Relaxed crystal structures

Tm3Ga2Ge3 (Cmcm), relaxed in r2SCAN:
{"group": "Cmcm", "cell": {"a": 9.224, "b": 7.368, "c": 9.367}, "sites": [["Tm", "4c", 0, 0.659, 0.25], ["Tm", "8e", 0.1976, 0, 0], ["Ge", "4c", 0, 0.0468, 0.25], ["Ga", "8f", 0, 0.3246, 0.4502], ["Ge", "8g", 0.2009, 0.2965, 0.25]]}

Tm4IrHg3 (Im-3m), relaxed in r2SCAN:
{"group": "Im-3m", "cell": {"a": 7.12}, "sites": [["Tm", "8c", 0.25, 0.25, 0.25], ["Hg", "6b", 0, 0.5, 0.5], ["Ir", "2a", 0, 0, 0]]}

Tm4RhHg3 (Im-3m), relaxed in r2SCAN:
{"group": "Im-3m", "cell": {"a": 7.136}, "sites": [["Tm", "8c", 0.25, 0.25, 0.25], ["Hg", "6b", 0, 0.5, 0.5], ["Rh", "2a", 0, 0, 0]]}

Tm4RhHg2Zn (I4/mmm), relaxed in r2SCAN:
{"group": "I4/mmm", "cell": {"a": 7.061, "c": 7.077}, "sites": [["Tm", "8f", 0.25, 0.25, 0.25], ["Hg", "4c", 0, 0.5, 0], ["Zn", "2b", 0, 0, 0.5], ["Rh", "2a", 0, 0, 0]]}

Tm4IrHg3 (P4/mmm), relaxed in r2SCAN:
{"group": "P4/mmm", "cell": {"a": 5.005, "c": 7.233}, "sites": [["Tm", "4i", 0, 0.5, 0.2342], ["Ir", "1a", 0, 0, 0], ["Hg", "1d", 0.5, 0.5, 0.5], ["Hg", "1c", 0.5, 0.5, 0], ["Hg", "1b", 0, 0, 0.5]]}

Tm4RhHg3 (P4/mmm), relaxed in PBEsol:
{"group": "P4/mmm", "cell": {"a": 4.966, "c": 7.181}, "sites": [["Tm", "4i", 0, 0.5, 0.2368], ["Rh", "1a", 0, 0, 0], ["Hg", "1d", 0.5, 0.5, 0.5], ["Hg", "1c", 0.5, 0.5, 0], ["Hg", "1b", 0, 0, 0.5]]}

Tm4RuHg2Tl (P4/mmm), relaxed in PBEsol:
{"group": "P4/mmm", "cell": {"a": 4.981, "c": 7.211}, "sites": [["Tm", "4i", 0, 0.5, 0.2401], ["Ru", "1a", 0, 0, 0], ["Hg", "1d", 0.5, 0.5, 0.5], ["Tl", "1c", 0.5, 0.5, 0], ["Hg", "1b", 0, 0, 0.5]]}

Tm4IrHg2Cd (P4/mmm), relaxed in r2SCAN:
{"group": "P4/mmm", "cell": {"a": 4.979, "c": 7.31}, "sites": [["Tm", "4i", 0, 0.5, 0.2347], ["Ir", "1a", 0, 0, 0], ["Hg", "1d", 0.5, 0.5, 0.5], ["Cd", "1c", 0.5, 0.5, 0], ["Hg", "1b", 0, 0, 0.5]]}

Tm4IrHg3 (P4/mmm), relaxed in r2SCAN:
{"group": "P4/mmm", "cell": {"a": 3.518, "c": 14.692}, "sites": [["Ir", "1a", 0, 0, 0], ["Tm", "2h", 0.5, 0.5, 0.1079], ["Hg", "2g", 0, 0, 0.2436], ["Tm", "2h", 0.5, 0.5, 0.3702], ["Hg", "1b", 0, 0, 0.5]]}

Tm4IrHg3 (Cmmm), relaxed in r2SCAN:
{"group": "Cmmm", "cell": {"a": 7.324, "b": 14.301, "c": 3.476}, "sites": [["Ir", "2a", 0, 0, 0], ["Hg", "2b", 0.5, 0, 0], ["Hg", "4i", 0, 0.2626, 0], ["Tm", "8q", 0.2267, 0.1171, 0.5]]}

Tm4IrHg3 (P4/mmm), relaxed in r2SCAN:
{"group": "P4/mmm", "cell": {"a": 7.161, "c": 3.552}, "sites": [["Ir", "1a", 0, 0, 0], ["Hg", "2f", 0, 0.5, 0], ["Hg", "1c", 0.5, 0.5, 0], ["Tm", "4k", 0.2331, 0.2331, 0.5]]}
